Relaxed structures from a DFT study of the Si vacancy at the Si core of the Frank partial of vacancy type in SiC (P63mc)

They can include metastable forms and reference structures, such as a clean host or a free molecule. Learned potentials proposed many of the starting structures, and made any amorphous part.

The defect in the perfect supercell (C384Si383, charge -1, net moment 3 μB), relaxed in r2SCAN:
767
Lattice="15.992 -20.1532 0 15.992 20.1532 0 0 0 12.3107" pbc="T T T"
Si 17.767 -17.642 0.004
C 17.769 -15.741 0
Si 15.992 -15.12 0
C 10.661 -13.228 0
C 15.992 -13.228 0
C 21.324 -13.227 0
Si 14.215 -12.598 0
Si 19.546 -12.598 0
C 8.884 -10.702 0
C 14.215 -10.702 0
C 19.546 -10.702 0
Si 10.661 -10.078 0
Si 15.992 -10.079 0
Si 21.323 -10.079 0
C 10.662 -8.19 0
C 15.992 -8.19 0
C 21.323 -8.189 0
Si 7.106 -7.557 0
Si 12.438 -7.559 0
Si 17.769 -7.559 0
Si 23.1 -7.558 0
C 7.109 -5.664 -0.001
C 12.439 -5.664 0
C 17.769 -5.664 0
C 23.099 -5.664 0
Si 5.327 -5.035 0.003
Si 10.661 -5.04 0
Si 15.992 -5.04 0
Si 21.323 -5.04 0
Si 26.656 -5.038 0
C 10.663 -3.151 0
C 15.992 -3.152 0
C 21.321 -3.151 0
C 26.649 -3.15 0
Si 3.54 -2.515 0.002
Si 8.884 -2.521 0
Si 14.215 -2.521 0
Si 19.546 -2.521 0
Si 24.877 -2.52 0
C 8.886 -0.625 0
C 14.216 -0.626 0
C 19.545 -0.626 0
C 24.874 -0.625 0
Si 5.329 -0.004 -0.001
Si 10.661 -0.002 0
Si 15.992 -0.002 0
Si 21.323 -0.002 0
Si 26.654 -0.002 0
C 5.334 1.888 0
C 10.662 1.887 0
C 15.992 1.886 0
C 21.322 1.887 0
C 26.652 1.888 0
Si 7.107 2.517 0
Si 12.438 2.518 0
Si 17.769 2.518 0
Si 23.1 2.518 0
Si 28.432 2.517 0
C 7.109 4.414 0
C 12.439 4.412 0
C 17.769 4.412 0
C 23.099 4.413 0
C 28.43 4.414 0
Si 5.331 5.036 0
Si 10.662 5.037 0
Si 15.992 5.037 0
Si 21.323 5.037 0
Si 26.654 5.036 0
C 10.662 6.925 0
C 15.992 6.924 0
C 21.323 6.925 0
Si 8.885 7.557 0
Si 14.215 7.557 0
Si 19.546 7.557 0
Si 24.877 7.557 0
C 14.215 9.449 0
C 19.546 9.449 0
C 8.885 9.451 0
Si 10.662 10.076 0
Si 15.992 10.076 0
Si 21.322 10.075 -0.001
C 10.661 11.964 0
C 15.992 11.96 0
C 21.324 11.96 -0.001
Si 12.44 12.597 0
Si 17.768 12.598 0.001
C 12.438 14.49 0.001
C 17.769 14.485 0
Si 15.997 15.125 0.01
Si 14.224 17.637 0.012
Si 15.994 20.13 0.002
Si 15.108 -17.642 1.539
C 15.103 -15.741 1.539
Si 13.328 -15.119 1.539
Si 18.657 -15.12 1.539
C 13.326 -13.228 1.539
C 18.658 -13.228 1.539
Si 11.55 -12.597 1.539
Si 16.881 -12.599 1.539
C 11.55 -10.702 1.539
C 16.881 -10.702 1.539
C 22.211 -10.702 1.539
Si 7.995 -10.078 1.539
Si 13.327 -10.079 1.539
Si 18.657 -10.079 1.539
C 7.996 -8.19 1.539
C 13.327 -8.19 1.539
C 18.657 -8.19 1.539
C 23.988 -8.189 1.539
Si 9.772 -7.558 1.539
Si 15.103 -7.559 1.539
Si 20.435 -7.559 1.539
Si 25.766 -7.557 1.539
C 9.774 -5.664 1.539
C 15.104 -5.664 1.539
C 20.434 -5.664 1.539
C 25.764 -5.663 1.539
Si 7.994 -5.039 1.539
Si 13.327 -5.04 1.539
Si 18.658 -5.04 1.539
Si 23.989 -5.04 1.539
C 2.819 -3.201 1.539
C 7.998 -3.151 1.539
C 13.328 -3.151 1.539
C 18.657 -3.152 1.539
C 23.985 -3.151 1.539
C 29.311 -3.15 1.539
Si 6.213 -2.522 1.539
Si 11.55 -2.521 1.539
Si 16.881 -2.521 1.539
Si 22.211 -2.52 1.539
Si 27.544 -2.52 1.539
C 6.221 -0.625 1.539
C 11.551 -0.626 1.539
C 16.881 -0.626 1.539
C 22.21 -0.626 1.539
C 27.539 -0.624 1.539
C 0.889 -0.471 1.539
Si 2.663 -0.023 1.539
Si 7.994 -0.003 1.539
Si 13.326 -0.002 1.539
Si 18.657 -0.002 1.539
Si 23.988 -0.002 1.539
Si 29.322 -0.003 1.539
C 2.675 1.891 1.539
C 7.998 1.887 1.539
C 13.327 1.887 1.539
C 18.657 1.886 1.539
C 23.987 1.887 1.539
C 29.317 1.889 1.539
Si 4.443 2.518 1.539
Si 9.772 2.518 1.539
Si 15.104 2.518 1.539
Si 20.434 2.518 1.539
Si 25.766 2.517 1.539
C 4.446 4.416 1.539
C 9.774 4.413 1.539
C 15.104 4.412 1.539
C 20.434 4.412 1.539
C 25.764 4.413 1.539
Si 7.996 5.036 1.539
Si 13.327 5.037 1.539
Si 18.658 5.037 1.539
Si 23.989 5.036 1.539
C 7.997 6.926 1.539
C 13.327 6.924 1.539
C 18.657 6.924 1.539
C 23.988 6.925 1.539
Si 6.219 7.556 1.539
Si 11.55 7.557 1.539
Si 16.881 7.557 1.539
Si 22.211 7.557 1.539
C 16.881 9.448 1.539
C 11.55 9.45 1.539
C 22.211 9.45 1.539
Si 7.997 10.075 1.539
Si 13.327 10.076 1.539
Si 18.657 10.076 1.539
C 13.326 11.962 1.539
C 18.658 11.96 1.539
Si 15.105 12.598 1.539
Si 20.435 12.594 1.539
C 15.103 14.485 1.539
C 20.439 14.479 1.539
Si 13.332 15.118 1.539
Si 18.645 15.125 1.539
C 15.987 -18.262 3.086
Si 17.767 -17.642 3.074
C 17.769 -15.741 3.078
Si 15.992 -15.12 3.078
C 10.661 -13.228 3.078
C 15.992 -13.228 3.078
C 21.324 -13.227 3.078
Si 14.215 -12.598 3.078
Si 19.546 -12.598 3.078
C 8.884 -10.702 3.078
C 14.215 -10.702 3.078
C 19.546 -10.702 3.078
Si 10.661 -10.078 3.078
Si 15.992 -10.079 3.078
Si 21.323 -10.079 3.078
C 10.662 -8.19 3.078
C 15.992 -8.19 3.078
C 21.323 -8.189 3.078
Si 7.106 -7.557 3.078
Si 12.438 -7.559 3.078
Si 17.769 -7.559 3.078
Si 23.1 -7.558 3.078
C 7.109 -5.664 3.079
C 12.439 -5.664 3.078
C 17.769 -5.664 3.078
C 23.099 -5.664 3.078
Si 5.327 -5.035 3.075
Si 10.661 -5.04 3.078
Si 15.992 -5.04 3.078
Si 21.323 -5.04 3.078
Si 26.656 -5.038 3.078
C 10.663 -3.151 3.078
C 15.992 -3.152 3.078
C 21.321 -3.151 3.078
C 26.649 -3.15 3.078
C 5.341 -3.148 3.087
Si 3.54 -2.515 3.076
Si 8.884 -2.521 3.078
Si 14.215 -2.521 3.078
Si 19.546 -2.521 3.078
Si 24.877 -2.52 3.078
C 3.559 -0.623 3.083
C 8.886 -0.625 3.078
C 14.216 -0.626 3.078
C 19.545 -0.626 3.078
C 24.874 -0.625 3.078
C 30.2 -0.623 3.079
Si 5.329 -0.004 3.079
Si 10.661 -0.002 3.078
Si 15.992 -0.002 3.078
Si 21.323 -0.002 3.078
Si 26.654 -0.002 3.078
C 5.334 1.888 3.078
C 10.662 1.887 3.078
C 15.992 1.886 3.078
C 21.322 1.887 3.078
C 26.652 1.888 3.078
Si 7.107 2.517 3.078
Si 12.438 2.518 3.078
Si 17.769 2.518 3.078
Si 23.1 2.518 3.078
Si 28.432 2.517 3.078
C 7.109 4.414 3.078
C 12.439 4.412 3.078
C 17.769 4.412 3.078
C 23.099 4.413 3.078
C 28.43 4.414 3.078
Si 5.331 5.036 3.078
Si 10.662 5.037 3.078
Si 15.992 5.037 3.078
Si 21.323 5.037 3.078
Si 26.654 5.036 3.078
C 10.662 6.925 3.078
C 15.992 6.924 3.078
C 21.323 6.925 3.078
Si 8.885 7.557 3.078
Si 14.215 7.557 3.078
Si 19.546 7.557 3.078
Si 24.877 7.557 3.078
C 14.215 9.449 3.078
C 19.546 9.449 3.078
C 8.885 9.451 3.078
Si 10.662 10.076 3.078
Si 15.992 10.076 3.078
Si 21.322 10.075 3.078
C 10.661 11.964 3.078
C 15.992 11.96 3.078
C 21.324 11.96 3.079
Si 12.44 12.597 3.078
Si 17.768 12.598 3.077
C 12.438 14.49 3.077
C 17.769 14.485 3.078
Si 15.998 15.126 3.068
Si 14.224 17.637 3.066
Si 15.994 20.13 3.075
C 15.916 16.953 3.206
Si 15.103 -17.635 4.617
C 15.102 -15.737 4.619
Si 13.327 -15.117 4.617
Si 18.656 -15.119 4.615
C 13.326 -13.227 4.617
C 18.658 -13.228 4.617
Si 11.55 -12.597 4.617
Si 16.881 -12.598 4.616
C 11.55 -10.702 4.617
C 16.881 -10.702 4.617
C 22.212 -10.702 4.617
Si 7.995 -10.078 4.617
Si 13.327 -10.079 4.617
Si 18.657 -10.079 4.617
C 7.997 -8.19 4.617
C 13.327 -8.19 4.617
C 18.657 -8.19 4.617
C 23.988 -8.189 4.617
Si 9.772 -7.558 4.617
Si 15.104 -7.559 4.617
Si 20.434 -7.559 4.617
Si 25.766 -7.557 4.617
C 9.774 -5.664 4.617
C 15.104 -5.664 4.617
C 20.434 -5.664 4.617
C 25.764 -5.663 4.617
Si 7.995 -5.039 4.616
Si 13.327 -5.04 4.617
Si 18.658 -5.04 4.617
Si 23.989 -5.04 4.617
C 8.002 -3.151 4.619
C 13.328 -3.151 4.617
C 18.657 -3.152 4.616
C 23.986 -3.151 4.617
C 2.669 -3.149 4.621
C 29.306 -3.148 4.619
Si 6.222 -2.52 4.618
Si 11.55 -2.521 4.617
Si 16.881 -2.521 4.617
Si 22.211 -2.521 4.617
Si 27.54 -2.52 4.618
C 0.891 -0.623 4.622
C 6.223 -0.624 4.618
C 11.551 -0.625 4.617
C 16.88 -0.626 4.617
C 22.21 -0.626 4.617
C 27.538 -0.624 4.618
Si 2.664 -0.003 4.614
Si 7.996 -0.002 4.617
Si 13.327 -0.002 4.617
Si 18.657 -0.002 4.617
Si 23.988 -0.002 4.617
Si 29.32 -0.004 4.615
C 2.666 1.889 4.617
C 7.998 1.888 4.617
C 13.328 1.887 4.617
C 18.657 1.886 4.617
C 23.987 1.887 4.617
C 29.316 1.888 4.618
Si 4.441 2.517 4.615
Si 9.773 2.518 4.617
Si 15.104 2.518 4.617
Si 20.434 2.518 4.617
Si 25.766 2.517 4.617
C 4.443 4.414 4.616
C 9.774 4.413 4.617
C 15.104 4.412 4.617
C 20.434 4.412 4.617
C 25.764 4.413 4.617
Si 7.996 5.036 4.617
Si 13.327 5.037 4.617
Si 18.657 5.037 4.617
Si 23.988 5.036 4.617
C 7.997 6.926 4.617
C 13.327 6.924 4.617
C 18.657 6.924 4.617
C 23.988 6.925 4.617
Si 6.219 7.556 4.617
Si 11.55 7.556 4.617
Si 16.881 7.557 4.617
Si 22.211 7.557 4.617
C 11.549 9.45 4.617
C 16.881 9.449 4.617
C 22.212 9.45 4.617
Si 7.997 10.075 4.617
Si 13.327 10.075 4.616
Si 18.657 10.077 4.617
C 13.325 11.96 4.617
C 18.658 11.962 4.617
Si 15.104 12.595 4.618
Si 20.433 12.598 4.616
C 15.101 14.479 4.619
C 20.434 14.49 4.616
Si 13.331 15.118 4.615
Si 18.654 15.119 4.612
Si 16.886 17.638 4.601
C 15.991 -18.264 6.157
Si 17.768 -17.637 6.154
C 17.768 -15.739 6.155
Si 15.991 -15.117 6.156
C 10.661 -13.227 6.155
C 15.992 -13.226 6.156
C 21.323 -13.227 6.155
Si 14.215 -12.597 6.155
Si 19.546 -12.598 6.155
C 8.885 -10.702 6.155
C 14.215 -10.701 6.155
C 19.546 -10.702 6.155
Si 10.661 -10.078 6.155
Si 15.992 -10.079 6.155
Si 21.323 -10.078 6.155
C 10.662 -8.189 6.155
C 15.992 -8.189 6.155
C 21.323 -8.19 6.155
Si 7.106 -7.557 6.155
Si 12.438 -7.559 6.155
Si 17.769 -7.559 6.155
Si 23.1 -7.558 6.155
C 7.108 -5.663 6.155
C 12.439 -5.664 6.155
C 17.769 -5.664 6.155
C 23.099 -5.664 6.155
Si 5.329 -5.038 6.154
Si 10.661 -5.04 6.155
Si 15.992 -5.04 6.155
Si 21.323 -5.04 6.155
Si 26.655 -5.039 6.156
C 10.665 -3.151 6.156
C 15.992 -3.152 6.155
C 21.321 -3.151 6.155
C 26.647 -3.151 6.157
C 5.334 -3.15 6.157
Si 3.553 -2.52 6.154
Si 8.886 -2.52 6.156
Si 14.216 -2.521 6.155
Si 19.546 -2.521 6.155
Si 24.875 -2.52 6.156
C 3.556 -0.623 6.156
C 8.887 -0.625 6.156
C 14.216 -0.626 6.155
C 19.545 -0.626 6.155
C 24.874 -0.625 6.156
C 30.207 -0.625 6.155
Si 0.003 -0.004 6.154
Si 5.33 -0.002 6.155
Si 10.662 -0.002 6.156
Si 15.992 -0.002 6.155
Si 21.322 -0.002 6.155
Si 26.654 -0.003 6.156
C 5.332 1.888 6.155
C 10.663 1.887 6.156
C 15.992 1.886 6.155
C 21.322 1.887 6.155
C 26.651 1.888 6.156
Si 7.107 2.518 6.155
Si 12.438 2.518 6.155
Si 17.769 2.518 6.155
Si 23.1 2.518 6.155
Si 28.431 2.517 6.155
C 7.108 4.413 6.155
C 12.439 4.412 6.155
C 17.769 4.412 6.155
C 23.099 4.413 6.155
C 28.429 4.414 6.156
Si 5.33 5.036 6.155
Si 10.662 5.037 6.155
Si 15.992 5.037 6.155
Si 21.323 5.037 6.155
Si 26.653 5.036 6.156
C 10.662 6.925 6.156
C 15.992 6.924 6.155
C 21.323 6.925 6.155
Si 8.885 7.557 6.155
Si 14.215 7.557 6.155
Si 19.546 7.557 6.155
Si 24.876 7.557 6.155
C 14.215 9.45 6.155
C 8.885 9.451 6.155
C 19.546 9.45 6.156
Si 10.662 10.076 6.155
Si 15.993 10.076 6.156
Si 21.322 10.076 6.155
C 10.661 11.963 6.156
C 15.993 11.96 6.156
C 21.323 11.964 6.155
Si 12.44 12.597 6.155
Si 17.768 12.598 6.155
C 12.437 14.489 6.155
C 17.769 14.49 6.155
Si 15.991 15.119 6.152
C 15.996 17.005 6.162
Si 14.219 17.631 6.151
Si 15.104 -17.636 7.694
C 15.103 -15.739 7.694
Si 13.327 -15.117 7.694
Si 18.656 -15.118 7.694
C 13.326 -13.227 7.694
C 18.658 -13.227 7.694
Si 11.55 -12.597 7.694
Si 16.881 -12.597 7.694
C 11.55 -10.702 7.694
C 16.881 -10.701 7.694
C 22.211 -10.702 7.694
Si 7.995 -10.077 7.694
Si 13.327 -10.079 7.694
Si 18.658 -10.079 7.694
C 7.996 -8.189 7.694
C 13.327 -8.189 7.694
C 18.657 -8.189 7.694
C 23.988 -8.19 7.694
Si 9.772 -7.558 7.694
Si 15.104 -7.559 7.694
Si 20.435 -7.559 7.694
Si 25.766 -7.558 7.694
C 9.774 -5.664 7.694
C 15.104 -5.664 7.694
C 20.434 -5.664 7.694
C 25.763 -5.664 7.694
Si 7.995 -5.039 7.694
Si 13.327 -5.04 7.694
Si 18.658 -5.04 7.694
Si 23.988 -5.04 7.694
C 7.999 -3.151 7.694
C 13.329 -3.152 7.694
C 18.657 -3.152 7.694
C 23.984 -3.151 7.694
C 29.318 -3.15 7.694
C 2.669 -3.149 7.694
Si 6.219 -2.52 7.694
Si 11.552 -2.52 7.694
Si 16.881 -2.521 7.694
Si 22.21 -2.521 7.694
Si 27.543 -2.521 7.694
C 0.89 -0.623 7.694
C 6.222 -0.624 7.694
C 11.552 -0.625 7.694
C 16.88 -0.626 7.694
C 22.209 -0.626 7.694
C 27.54 -0.625 7.694
Si 2.665 -0.003 7.694
Si 7.996 -0.002 7.694
Si 13.327 -0.002 7.694
Si 18.657 -0.002 7.694
Si 23.987 -0.002 7.694
Si 29.321 -0.004 7.694
C 2.666 1.889 7.694
C 7.997 1.888 7.694
C 13.328 1.887 7.694
C 18.657 1.886 7.694
C 23.986 1.887 7.694
C 29.317 1.888 7.694
Si 4.441 2.517 7.694
Si 9.773 2.518 7.694
Si 15.104 2.518 7.694
Si 20.434 2.518 7.694
Si 25.765 2.518 7.694
C 4.443 4.414 7.694
C 9.774 4.413 7.694
C 15.104 4.412 7.694
C 20.434 4.412 7.694
C 25.764 4.413 7.694
Si 7.996 5.036 7.694
Si 13.327 5.037 7.694
Si 18.658 5.037 7.694
Si 23.988 5.037 7.694
C 7.996 6.926 7.694
C 13.327 6.924 7.694
C 18.658 6.924 7.694
C 23.988 6.925 7.694
Si 6.219 7.556 7.694
Si 11.55 7.557 7.694
Si 16.881 7.557 7.694
Si 22.211 7.557 7.694
C 16.881 9.449 7.694
C 11.55 9.451 7.694
C 22.211 9.451 7.694
Si 7.996 10.075 7.694
Si 13.328 10.077 7.694
Si 18.657 10.077 7.694
C 13.327 11.963 7.694
C 18.658 11.964 7.694
Si 15.105 12.598 7.694
Si 20.433 12.597 7.694
C 15.104 14.49 7.694
C 20.435 14.49 7.694
Si 13.329 15.115 7.694
Si 18.655 15.117 7.694
Si 16.881 17.633 7.694
C 15.991 -18.264 9.232
Si 17.768 -17.637 9.234
C 17.769 -15.739 9.233
Si 15.991 -15.117 9.233
C 10.661 -13.227 9.233
C 15.992 -13.226 9.233
C 21.323 -13.227 9.233
Si 14.215 -12.597 9.233
Si 19.546 -12.598 9.233
C 8.885 -10.702 9.233
C 14.215 -10.701 9.233
C 19.546 -10.702 9.233
Si 10.661 -10.078 9.233
Si 15.992 -10.079 9.233
Si 21.323 -10.078 9.233
C 10.662 -8.189 9.233
C 15.992 -8.189 9.233
C 21.323 -8.19 9.233
Si 7.106 -7.557 9.233
Si 12.438 -7.559 9.233
Si 17.769 -7.559 9.233
Si 23.1 -7.558 9.233
C 7.108 -5.663 9.233
C 12.439 -5.664 9.233
C 17.769 -5.664 9.233
C 23.099 -5.664 9.233
Si 5.329 -5.038 9.234
Si 10.661 -5.04 9.233
Si 15.992 -5.04 9.233
Si 21.323 -5.04 9.233
Si 26.655 -5.039 9.233
C 10.665 -3.151 9.232
C 15.993 -3.152 9.233
C 21.321 -3.151 9.233
C 26.647 -3.151 9.231
C 5.334 -3.15 9.232
Si 3.553 -2.52 9.235
Si 8.886 -2.52 9.232
Si 14.216 -2.521 9.233
Si 19.546 -2.521 9.233
Si 24.875 -2.52 9.232
C 3.556 -0.623 9.233
C 8.887 -0.625 9.233
C 14.216 -0.626 9.233
C 19.545 -0.626 9.233
C 24.874 -0.625 9.232
C 30.207 -0.625 9.233
Si 0.003 -0.004 9.235
Si 5.33 -0.002 9.233
Si 10.662 -0.002 9.233
Si 15.992 -0.002 9.233
Si 21.322 -0.002 9.233
Si 26.654 -0.003 9.233
C 5.332 1.888 9.233
C 10.663 1.887 9.233
C 15.992 1.886 9.233
C 21.322 1.887 9.233
C 26.651 1.888 9.232
Si 7.107 2.518 9.233
Si 12.438 2.518 9.233
Si 17.769 2.518 9.233
Si 23.1 2.518 9.233
Si 28.431 2.517 9.233
C 7.108 4.413 9.233
C 12.439 4.412 9.233
C 17.769 4.412 9.233
C 23.099 4.413 9.233
C 28.429 4.414 9.233
Si 5.33 5.036 9.233
Si 10.662 5.037 9.233
Si 15.992 5.037 9.233
Si 21.323 5.037 9.233
Si 26.653 5.036 9.233
C 10.662 6.925 9.233
C 15.992 6.924 9.233
C 21.323 6.925 9.233
Si 8.885 7.557 9.233
Si 14.215 7.557 9.233
Si 19.546 7.557 9.233
Si 24.876 7.557 9.233
C 14.215 9.45 9.233
C 8.885 9.451 9.233
C 19.546 9.45 9.233
Si 10.662 10.076 9.233
Si 15.993 10.076 9.233
Si 21.322 10.076 9.233
C 10.661 11.963 9.233
C 15.993 11.96 9.232
C 21.323 11.964 9.233
Si 12.44 12.597 9.233
Si 17.768 12.598 9.234
C 12.437 14.489 9.233
C 17.769 14.49 9.234
Si 15.991 15.119 9.237
C 15.996 17.005 9.227
Si 14.219 17.631 9.238
Si 15.103 -17.635 10.771
C 15.102 -15.737 10.77
Si 13.327 -15.117 10.771
Si 18.656 -15.119 10.773
C 13.326 -13.227 10.772
C 18.658 -13.228 10.772
Si 11.55 -12.597 10.772
Si 16.881 -12.598 10.772
C 11.55 -10.702 10.772
C 16.881 -10.702 10.772
C 22.212 -10.702 10.772
Si 7.995 -10.078 10.772
Si 13.327 -10.079 10.772
Si 18.657 -10.079 10.772
C 7.997 -8.19 10.772
C 13.327 -8.19 10.772
C 18.657 -8.19 10.772
C 23.988 -8.189 10.772
Si 9.772 -7.558 10.772
Si 15.104 -7.559 10.772
Si 20.434 -7.559 10.772
Si 25.766 -7.557 10.772
C 9.774 -5.664 10.772
C 15.104 -5.664 10.772
C 20.434 -5.664 10.772
C 25.764 -5.663 10.772
Si 7.995 -5.039 10.772
Si 13.327 -5.04 10.772
Si 18.658 -5.04 10.772
Si 23.989 -5.04 10.772
C 8.002 -3.151 10.769
C 13.328 -3.151 10.772
C 18.657 -3.152 10.772
C 23.986 -3.151 10.772
C 2.669 -3.149 10.768
C 29.306 -3.148 10.77
Si 6.222 -2.52 10.771
Si 11.55 -2.521 10.772
Si 16.881 -2.521 10.772
Si 22.211 -2.521 10.772
Si 27.54 -2.52 10.77
C 0.891 -0.623 10.767
C 6.223 -0.624 10.77
C 11.551 -0.625 10.772
C 16.88 -0.626 10.772
C 22.21 -0.626 10.772
C 27.538 -0.624 10.771
Si 2.664 -0.003 10.775
Si 7.996 -0.002 10.771
Si 13.327 -0.002 10.772
Si 18.657 -0.002 10.772
Si 23.988 -0.002 10.772
Si 29.32 -0.004 10.774
C 2.666 1.889 10.771
C 7.998 1.888 10.771
C 13.328 1.887 10.772
C 18.657 1.886 10.772
C 23.987 1.887 10.772
C 29.316 1.888 10.77
Si 4.441 2.517 10.773
Si 9.773 2.518 10.772
Si 15.104 2.518 10.772
Si 20.434 2.518 10.772
Si 25.766 2.517 10.772
C 4.443 4.414 10.772
C 9.774 4.413 10.772
C 15.104 4.412 10.772
C 20.434 4.412 10.772
C 25.764 4.413 10.772
Si 7.996 5.036 10.772
Si 13.327 5.037 10.772
Si 18.657 5.037 10.772
Si 23.988 5.036 10.772
C 7.997 6.926 10.772
C 13.327 6.924 10.772
C 18.657 6.924 10.772
C 23.988 6.925 10.772
Si 6.219 7.556 10.772
Si 11.55 7.556 10.772
Si 16.881 7.557 10.772
Si 22.211 7.557 10.772
C 11.549 9.45 10.772
C 16.881 9.449 10.772
C 22.212 9.45 10.771
Si 7.997 10.075 10.772
Si 13.327 10.075 10.772
Si 18.657 10.077 10.772
C 13.325 11.96 10.772
C 18.658 11.962 10.772
Si 15.104 12.595 10.771
Si 20.433 12.598 10.773
C 15.101 14.479 10.769
C 20.434 14.49 10.772
Si 13.331 15.118 10.773
Si 18.654 15.119 10.776
Si 16.886 17.638 10.788
C 15.916 16.953 12.183
C 15.987 -18.262 12.303
C 5.341 -3.148 12.302
C 3.559 -0.623 12.306
C 30.2 -0.623 12.309
